Relaxed surfaces of ThCdSe3 (Cmcm)

Miller indices refer to the conventional cell with roughly a = 4.1 Å, b = 13.2 Å, c = 9.7 Å. A slab's termination, or an adsorbate's site, needn't be the most stable one. Unless it was free, the lattice is the bulk crystal's, which may come from another functional.

A (001) slab (8 Cd, 24 Se and 8 Th atoms), relaxed in r2SCAN+rVV10:
40
Lattice="6.9918 0 0 -2.4081 7.8453 0 0 0 34.2272" pbc="T T F"
Se 0.669 6.74 8.306
Cd 0.816 0.126 8.396
Se 1.742 2.575 8.362
Se 4.716 3.695 9.938
Se 3.541 7.418 10.05
Th 1.958 4.841 10.221
Th 3.429 1.112 10.316
Se 0.188 6.52 11.931
Se 1.356 2.535 11.965
Cd 5.723 3.976 12.342
Cd -2.335 7.809 12.421
Se 3.276 5.31 13.036
Se 4.585 1.401 13.119
Se -0.073 4.278 14.725
Se 1.15 0.347 14.801
Th 2.591 2.947 14.801
Th 1.389 6.862 14.812
Se 4.462 1.367 16.584
Se 3.265 5.299 16.553
Cd 6.978 0.01 17.148
Cd -1.19 3.913 17.079
Se 1.326 2.555 17.644
Se 0.114 6.469 17.674
Th 3.197 0.976 19.426
Se 4.638 3.576 19.426
Th 1.99 4.906 19.415
Se 3.453 7.49 19.502
Se 1.203 2.522 21.108
Se 0.103 6.458 21.192
Cd 5.714 3.959 21.806
Cd -2.343 7.792 21.885
Se 4.431 1.387 22.262
Se 3.191 5.248 22.296
Th 2.359 2.811 23.911
Th 1.421 6.927 24.006
Se -0.162 4.35 24.177
Se 1.072 0.228 24.289
Cd 4.972 3.796 25.832
Se 4.046 1.347 25.865
Se 2.71 5.028 25.921

A (001) slab (8 Cd, 24 Se and 8 Th atoms), relaxed in r2SCAN+rVV10 with the first 20 atoms held:
40
Lattice="4.1033 0 0 0 13.368 0 0 0 33.6651" pbc="T T F"
Cd 0 0 12.462
Cd 2.052 6.684 12.462
Se 0 4.672 13.024
Se 2.052 11.356 13.024
Se 0 1.205 14.788
Th 2.052 3.348 14.788
Se 2.052 7.889 14.788
Th 0 10.032 14.788
Se 0 4.672 16.551
Se 2.052 11.356 16.551
Cd 0 0 17.114
Cd 2.052 6.684 17.114
Se 2.052 2.012 17.676
Se 0 8.696 17.676
Th 0 3.336 19.439
Se 2.052 5.479 19.439
Th 2.052 10.02 19.439
Se 0 12.163 19.439
Se 2.052 2.012 21.203
Se 0 8.696 21.203
Cd 4.098 5.959 7.688
Se 2.057 2.402 8.147
Se 0.002 8.877 8.34
Cd 0.004 0.752 8.572
Se 2.05 5.744 10.031
Th 2.052 9.793 10.126
Se 0.001 12.06 10.05
Th 4.103 3.67 10.228
Se 2.05 2.08 11.815
Se 0 8.67 11.98
Cd 2.052 6.875 21.733
Cd 4.096 13.174 21.877
Se 0.001 4.803 22.096
Se 2.048 11.374 22.424
Th 2.052 3.759 23.812
Th 0.001 9.53 24.228
Se 2.052 7.206 24.314
Se 0.001 1.785 24.707
Se 0.001 3.831 25.93
Se 2.053 10.398 25.905

A (021) slab (12 Cd, 36 Se and 12 Th atoms), relaxed in r2SCAN+rVV10 with the first 26 atoms held:
60
Lattice="8.2066 0 0 2.0516 11.4557 0 0 0 31.905" pbc="T T F"
Se 4.103 8.395 12.486
Se 8.207 8.395 12.486
Cd 2.052 3.9 13.238
Cd 6.155 3.9 13.238
Se 2.052 10.86 13.99
Se 6.155 10.86 13.99
Se 4.103 5.53 14.545
Se 8.207 5.53 14.545
Th 2.052 7.736 14.591
Th 6.155 7.736 14.591
Se 2.052 2.714 15.574
Se 6.155 2.714 15.574
Cd 2.052 0.122 15.952
Cd 6.155 0.122 15.952
Se 4.103 8.986 16.331
Se 8.207 8.986 16.331
Th 4.103 3.964 17.314
Th 8.207 3.964 17.314
Se 2.052 6.169 17.36
Se 6.155 6.169 17.36
Se 4.103 0.84 17.915
Se 8.207 0.84 17.915
Cd 4.103 7.8 18.667
Cd 8.207 7.8 18.667
Se 2.052 3.304 19.419
Se 6.155 3.304 19.419
Se 1.939 2.884 8.126
Se 4.248 6.702 8.139
Se 8.159 7.148 8.059
Se 6.232 2.805 8.202
Cd 8.243 1.253 8.973
Cd 2.173 7.72 9.325
Th 8.174 4.653 9.358
Th 4.09 4.166 9.55
Cd 6.112 7.935 9.63
Se 2.07 10.334 9.99
Se 6.141 10.528 9.995
Se 2.05 5.519 11.15
Se 6.123 5.514 11.178
Se 8.212 2.168 11.705
Se 4.101 2.213 11.854
Th 8.18 11.282 11.935
Th 4.129 11.302 11.951
Th 2.078 0.417 19.97
Th 6.129 0.398 19.954
Se 6.157 9.486 20.051
Se 2.047 9.531 20.2
Se 4.135 6.185 20.727
Se 8.208 6.181 20.755
Se 4.117 1.171 21.909
Se 8.188 1.365 21.915
Cd 4.146 3.765 22.275
Th 6.168 7.534 22.355
Th 2.084 7.047 22.547
Cd 8.085 3.98 22.58
Cd 2.015 10.447 22.932
Se 4.026 8.895 23.703
Se 2.1 4.552 23.846
Se 6.01 4.997 23.766
Se 8.32 8.816 23.779

A (011) slab (6 Cd, 18 Se and 6 Th atoms), relaxed in r2SCAN+rVV10 with the first 12 atoms held:
30
Lattice="4.1033 0 0 0 16.2868 0 0 0 27.6708" pbc="T T F"
Se 2.052 9.645 11.628
Se 0 12.471 12.225
Se 2.052 16.119 12.615
Se 2.052 3.685 13.147
Th 0 1.591 13.839
Cd 0 5.658 13.835
Th 0 9.725 13.832
Cd 2.052 13.801 13.835
Se 2.052 7.63 14.523
Se 2.052 11.483 15.056
Se 0 15.132 15.446
Se 2.052 1.67 16.043
Se 0 4.524 8.07
Se 0 10.697 8.681
Se 0 14.427 9.155
Th 2.052 4.147 9.954
Cd 2.052 16.219 9.979
Cd 0 8.509 10.13
Th 2.052 12.327 10.053
Se 0 1.921 10.6
Se 0 6.112 11.164
Se 0 5.204 16.507
Se 0 9.394 17.071
Cd 0 2.806 17.541
Th 2.052 15.276 17.618
Th 2.052 7.168 17.717
Cd 2.052 11.383 17.692
Se 0 13.175 18.515
Se 0 0.619 18.99
Se 0 6.792 19.601
